Relaxed structures: InAs0.6875Sb0.3125/InAs on Al0.75Ga0.25Sb(001)

Each layer is strained to the substrate's lattice, and an alloy is one quasirandom cell.

Bulk InAs, strained in its (001) plane (InAs), relaxed in r2SCAN+rVV10:
{"group": "I-4m2", "cell": {"a": 4.349, "c": 6.014}, "sites": [["As", "2d", 0, 0.5, 0.75], ["In", "2a", 0, 0, 0]]}

A superlattice of the two layers (42 As, 48 In and 6 Sb atoms), relaxed in r2SCAN:
96
Lattice="8.6988 0 0 0 8.6988 0 0 0 36.9498" pbc="T T T"
In 0.078 -0.001 0.772
In 4.268 8.694 0.769
In 0.004 4.352 0.884
In 4.346 4.352 0.879
As 2.178 4.354 2.407
As 6.521 4.355 2.411
As 2.176 8.693 2.357
Sb 6.52 8.692 2.396
In 2.175 2.153 3.889
In 2.186 6.544 3.91
In 6.521 2.258 4.006
In 6.512 6.439 4.028
As 0.035 2.167 5.453
As 4.312 2.168 5.461
As 0.036 6.533 5.465
As 4.312 6.531 5.511
In 0.093 4.347 6.937
In 0.007 0.004 7.001
In 4.343 0.027 7.036
In 4.249 4.325 6.975
As 6.543 0.038 8.549
As 2.158 0.024 8.555
As 2.153 4.32 8.551
Sb 6.538 4.331 8.571
In 2.17 6.51 10.015
In 2.099 2.184 10.118
In 6.522 6.637 10.132
In 6.623 2.083 10.234
As 0.05 2.18 11.801
Sb 4.321 2.173 11.81
Sb 0.038 6.524 11.796
Sb 4.306 6.518 11.802
In 0.119 0.092 13.404
In 0.003 4.264 13.456
In 4.214 8.695 13.512
In 4.356 4.344 13.555
Sb 6.545 0.014 15.027
As 2.153 4.331 15.033
As 6.553 4.326 15.038
As 2.135 0.018 15.098
In 2.171 2.196 16.604
In 6.551 6.435 16.629
In 2.146 6.502 16.567
In 6.525 2.255 16.669
As 0.015 2.197 18.149
As 4.332 2.197 18.14
As 0.016 6.499 18.143
As 4.334 6.501 18.088
In 0 8.697 19.629
In 4.349 8.685 19.607
In 0.02 4.349 19.678
In 4.328 4.363 19.654
As 2.18 8.693 21.137
As 6.518 8.694 21.135
As 2.181 4.353 21.19
As 6.517 4.353 21.151
In 2.18 2.161 22.666
In 6.518 2.171 22.653
In 2.176 6.537 22.675
In 6.522 6.526 22.662
As 4.352 2.17 24.177
As 8.695 2.17 24.166
As 4.352 6.528 24.181
As 8.695 6.528 24.176
In 4.351 0 25.692
In 8.697 0.002 25.686
In 0 4.347 25.681
In 4.35 4.348 25.686
As 2.173 0.001 27.198
As 6.526 0.001 27.197
As 2.173 4.348 27.198
As 6.526 4.348 27.197
In 2.175 2.173 28.712
In 6.524 2.171 28.707
In 2.174 6.525 28.71
In 6.525 6.527 28.706
As 4.353 2.169 30.221
As 8.696 2.169 30.22
As 4.352 6.53 30.217
As 8.696 6.529 30.221
In 0.001 0.001 31.743
In 8.687 4.348 31.719
In 4.361 4.351 31.718
In 4.349 8.698 31.742
As 2.175 4.349 33.2
As 6.524 4.349 33.247
As 2.175 0 33.259
As 6.525 0 33.261
In 2.179 2.204 34.737
In 2.174 6.494 34.735
In 6.521 2.179 34.769
In 6.525 6.519 34.769
As 0.016 2.205 36.266
As 4.334 2.202 36.269
As 0.016 6.495 36.266
As 4.334 6.494 36.261
